Relaxed structures: Pm-3n V3Sn(100) on R-3m MgCN2(01-12)

2 cells of V3Sn(100) on 3 of MgCN2(01-12), with [010] along [01-1-1]; the film is strained by +2.8% and −1.3% in the plane and −0.4% along its normal. The learned potential PET-MAD placed the film on the substrate, for up to three pairs of terminations. DFT then relaxed up to 6 Å on each side of the interface, with the rest of the substrate held and the rest of the film rigid, and the same atoms of each slab alone.

The interface (21 C, 21 Mg, 42 N, 10 Sn and 30 V atoms), relaxed in r2SCAN+rVV10:
124
Lattice="0 5.0642 0 -9.7286 0 0 0 0 43.2" pbc="T T F"
N -8.109 2.479 6.878
N -4.866 2.479 6.878
N -1.623 2.479 6.878
C -8.107 1.314 7.204
C -4.864 1.314 7.204
C -1.621 1.314 7.204
Mg -6.487 3.781 7.318
Mg -3.244 3.781 7.318
Mg -0.001 3.781 7.318
N -8.108 0.133 7.572
N -4.865 0.133 7.572
N -1.622 0.133 7.572
N -6.487 3.556 9.45
N -3.244 3.556 9.45
N -0.001 3.556 9.45
Mg -8.108 4.945 9.813
Mg -4.866 4.945 9.813
Mg -1.623 4.945 9.813
C -6.487 2.411 9.863
C -3.244 2.411 9.863
C -0.001 2.411 9.863
N -6.486 1.263 10.276
N -3.244 1.263 10.276
N -0.001 1.263 10.276
N -8.107 4.582 11.995
N -4.864 4.582 11.995
N -1.621 4.582 11.995
Mg -6.486 0.911 12.448
Mg -3.243 0.911 12.448
Mg 0 0.911 12.448
C -8.107 3.443 12.448
C -4.864 3.443 12.448
C -1.621 3.443 12.448
N -8.107 2.304 12.901
N -4.864 2.304 12.901
N -1.621 2.304 12.901
N -6.486 0.556 14.604
N -3.243 0.556 14.604
N 0 0.556 14.604
Mg -8.107 1.949 15.057
Mg -4.864 1.949 15.057
Mg -1.621 1.949 15.057
C -6.486 4.481 15.057
C -3.243 4.481 15.057
C 0 4.481 15.057
N -6.486 3.343 15.51
N -3.243 3.343 15.51
N 0 3.343 15.51
N -8.107 1.594 17.214
N -4.864 1.594 17.214
N -1.621 1.594 17.214
C -8.107 0.456 17.667
C -4.864 0.456 17.667
C -1.621 0.456 17.667
Mg -6.486 2.988 17.667
Mg -3.243 2.988 17.667
Mg 0 2.988 17.667
N -8.107 4.381 18.12
N -4.864 4.381 18.12
N -1.621 4.381 18.12
N -9.723 2.612 19.83
N -6.491 2.612 19.83
N -3.243 2.615 19.803
C -9.709 1.488 20.309
C -6.504 1.488 20.309
C -3.243 1.482 20.265
Mg -8.107 4.001 20.299
Mg -4.853 4.021 20.265
Mg -1.632 4.021 20.265
N -3.243 0.35 20.728
N -9.696 0.359 20.789
N -6.518 0.359 20.789
N -4.846 3.613 22.37
N -1.638 3.614 22.37
N -8.106 3.577 22.5
C -4.808 2.488 22.844
C -1.677 2.489 22.844
Mg -6.468 5.027 22.916
Mg -0.017 5.027 22.916
Mg -3.242 4.977 22.96
C -8.106 2.509 23.088
N -4.798 1.362 23.336
N -1.687 1.363 23.336
N -8.106 1.395 23.649
V -4.536 1.354 25.522
V -1.942 1.353 25.521
Sn -5.712 3.895 25.521
Sn -0.765 3.894 25.521
V -9.319 1.374 25.656
V -6.886 1.375 25.656
V -3.238 4.17 26.602
V -8.103 4.054 26.783
V -5.644 0.2 27.899
V -0.833 0.199 27.899
Sn -3.238 1.581 27.941
Sn -8.103 1.49 28.036
V -5.689 2.79 28.013
V -0.787 2.79 28.013
V -3.238 4.102 29.129
V -8.102 4.026 29.159
V -9.35 1.56 30.415
V -6.855 1.556 30.413
V -4.485 1.56 30.415
V -1.991 1.556 30.413
Sn -5.67 4.089 30.413
Sn -0.806 4.089 30.413
V -8.102 4.091 31.66
V -3.237 4.091 31.66
V -5.677 0.275 32.847
V -0.813 0.275 32.847
Sn -8.107 1.558 32.815
Sn -3.243 1.558 32.815
V -5.676 2.841 32.845
V -0.812 2.841 32.845
V -8.107 4.093 34.154
V -3.242 4.093 34.154
V -9.139 1.558 35.308
V -7.067 1.558 35.303
V -4.275 1.558 35.308
V -2.203 1.558 35.303
Sn -5.674 4.089 35.41
Sn -0.81 4.089 35.41
V -8.107 4.088 36.342
V -3.242 4.088 36.342

The strained slab of Pm-3n V3Sn(100) alone (10 Sn and 30 V atoms), relaxed in r2SCAN+rVV10:
40
Lattice="0 5.0642 0 -9.7286 0 0 0 0 25.6" pbc="T T F"
Sn -5.665 3.965 7.243
Sn -0.801 3.965 7.243
V -9.548 1.438 7.746
V -6.646 1.427 7.747
V -4.683 1.438 7.746
V -1.782 1.427 7.747
V -8.097 3.966 8.698
V -3.232 3.966 8.698
V -5.665 0.106 9.891
V -0.801 0.106 9.891
V -5.665 2.76 9.891
V -0.801 2.76 9.891
Sn -8.098 1.433 10.017
Sn -3.233 1.433 10.017
V -8.097 3.965 11.117
V -3.233 3.965 11.117
V -9.344 1.436 12.408
V -6.85 1.432 12.407
V -4.48 1.436 12.408
V -1.985 1.432 12.407
Sn -5.664 3.966 12.407
Sn -0.8 3.966 12.407
V -8.096 3.967 13.654
V -3.232 3.967 13.654
V -5.672 0.152 14.841
V -0.807 0.152 14.841
Sn -8.102 1.434 14.809
Sn -3.238 1.434 14.809
V -5.671 2.717 14.839
V -0.806 2.717 14.839
V -8.101 3.969 16.148
V -3.237 3.969 16.148
V -9.133 1.434 17.302
V -7.062 1.434 17.296
V -4.269 1.434 17.302
V -2.198 1.434 17.296
Sn -5.669 3.965 17.404
Sn -0.804 3.965 17.404
V -8.101 3.964 18.336
V -3.237 3.964 18.336

The interface (21 C, 21 Mg, 42 N, 10 Sn and 30 V atoms), relaxed in r2SCAN+rVV10:
124
Lattice="0 5.0642 0 -9.7286 0 0 0 0 43.2" pbc="T T F"
N -8.109 2.479 6.899
N -4.866 2.479 6.899
N -1.623 2.479 6.899
C -8.107 1.314 7.225
C -4.864 1.314 7.225
C -1.621 1.314 7.225
Mg -6.487 3.781 7.338
Mg -3.244 3.781 7.338
Mg -0.001 3.781 7.338
N -8.108 0.133 7.592
N -4.865 0.133 7.592
N -1.622 0.133 7.592
N -6.487 3.556 9.471
N -3.244 3.556 9.471
N -0.001 3.556 9.471
Mg -8.108 4.945 9.833
Mg -4.866 4.945 9.833
Mg -1.623 4.945 9.833
C -6.487 2.411 9.884
C -3.244 2.411 9.884
C -0.001 2.411 9.884
N -6.486 1.263 10.297
N -3.244 1.263 10.297
N -0.001 1.263 10.297
N -8.107 4.582 12.016
N -4.864 4.582 12.016
N -1.621 4.582 12.016
Mg -6.486 0.911 12.469
Mg -3.243 0.911 12.469
Mg 0 0.911 12.469
C -8.107 3.443 12.469
C -4.864 3.443 12.469
C -1.621 3.443 12.469
N -8.107 2.304 12.922
N -4.864 2.304 12.922
N -1.621 2.304 12.922
N -6.486 0.556 14.625
N -3.243 0.556 14.625
N 0 0.556 14.625
Mg -8.107 1.949 15.078
Mg -4.864 1.949 15.078
Mg -1.621 1.949 15.078
C -6.486 4.481 15.078
C -3.243 4.481 15.078
C 0 4.481 15.078
N -6.486 3.343 15.531
N -3.243 3.343 15.531
N 0 3.343 15.531
N -8.107 1.594 17.235
N -4.864 1.594 17.235
N -1.621 1.594 17.235
C -8.107 0.456 17.688
C -4.864 0.456 17.688
C -1.621 0.456 17.688
Mg -6.486 2.988 17.688
Mg -3.243 2.988 17.688
Mg 0 2.988 17.688
N -8.107 4.381 18.141
N -4.864 4.381 18.141
N -1.621 4.381 18.141
N 0 2.675 19.84
N -6.492 2.612 19.864
N -3.236 2.612 19.864
C -6.446 1.478 20.325
C -3.282 1.478 20.325
C 0 1.528 20.271
Mg -4.864 3.976 20.326
Mg -8.11 4.067 20.279
Mg -1.619 4.067 20.279
N 0 0.386 20.703
N -6.404 0.345 20.788
N -3.324 0.345 20.789
N -8.114 3.774 22.409
N -1.614 3.774 22.409
N -4.864 3.525 22.612
C -8.074 2.607 22.758
C -1.655 2.607 22.758
Mg 0 0.051 22.953
Mg -6.456 5.039 22.959
Mg -3.273 5.039 22.959
N -8.042 1.437 23.122
N -1.686 1.436 23.122
C -4.864 2.424 23.159
N -4.864 1.311 23.699
V -8.164 1.69 25.183
V -1.566 1.689 25.183
V -4.864 0.803 25.998
Sn -7.256 4.249 26.056
Sn -2.472 4.248 26.055
V 0 0.383 26.412
V -4.864 2.973 26.505
V 0 2.958 26.535
V -7.266 1.695 27.422
V -2.465 1.694 27.422
Sn -4.865 1.529 28.747
V -8.509 4.105 28.675
V -6.071 4.085 28.678
V -3.662 4.085 28.674
V -1.223 4.106 28.678
Sn -0.001 1.569 28.807
V -7.295 1.636 29.969
V -2.434 1.636 29.967
V -4.872 0.351 31.171
V -0.008 0.351 31.171
V -4.873 2.866 31.172
V -0.008 2.866 31.172
Sn -7.302 4.14 31.173
Sn -2.438 4.14 31.173
V -7.29 1.61 32.355
V -2.426 1.61 32.355
Sn -9.721 1.606 33.526
Sn -4.857 1.606 33.526
V -8.537 4.14 33.694
V -6.048 4.139 33.684
V -3.672 4.14 33.694
V -1.184 4.139 33.684
V -7.288 1.609 34.949
V -2.424 1.609 34.949
V -9.717 0.376 35.854
V -4.853 0.376 35.854
V -9.72 2.841 35.853
V -4.856 2.841 35.853
Sn -7.285 4.141 36.278
Sn -2.42 4.141 36.278

The strained slab of Pm-3n V3Sn(100) alone (10 Sn and 30 V atoms), relaxed in r2SCAN+rVV10:
40
Lattice="0 5.0642 0 -9.7286 0 0 0 0 25.6" pbc="T T F"
V -8.25 1.561 7.177
V -1.487 1.559 7.176
Sn -7.277 4.094 8.031
Sn -2.459 4.091 8.028
V -4.865 0.301 8.523
V -0.005 0.286 8.536
V -4.868 2.82 8.522
V -0.005 2.835 8.535
V -7.258 1.561 9.373
V -2.484 1.56 9.372
V -8.533 4.094 10.707
V -6.057 4.094 10.695
V -3.692 4.094 10.685
V -1.212 4.093 10.71
Sn -4.872 1.562 10.858
Sn -0.008 1.562 10.866
V -7.312 1.56 12.048
V -2.431 1.56 12.047
V -4.881 0.302 13.222
V -0.017 0.302 13.222
V -4.882 2.818 13.223
V -0.017 2.818 13.223
Sn -7.311 4.092 13.224
Sn -2.447 4.092 13.224
V -7.299 1.562 14.407
V -2.434 1.562 14.407
Sn -4.866 1.558 15.577
Sn -0.001 1.558 15.577
V -8.545 4.092 15.745
V -6.057 4.091 15.735
V -3.681 4.092 15.745
V -1.193 4.091 15.735
V -7.297 1.561 17.001
V -2.433 1.561 17.001
V -9.726 0.328 17.906
V -4.862 0.328 17.906
V -4.864 2.793 17.904
V 0 2.793 17.904
Sn -7.293 4.093 18.329
Sn -2.429 4.093 18.329
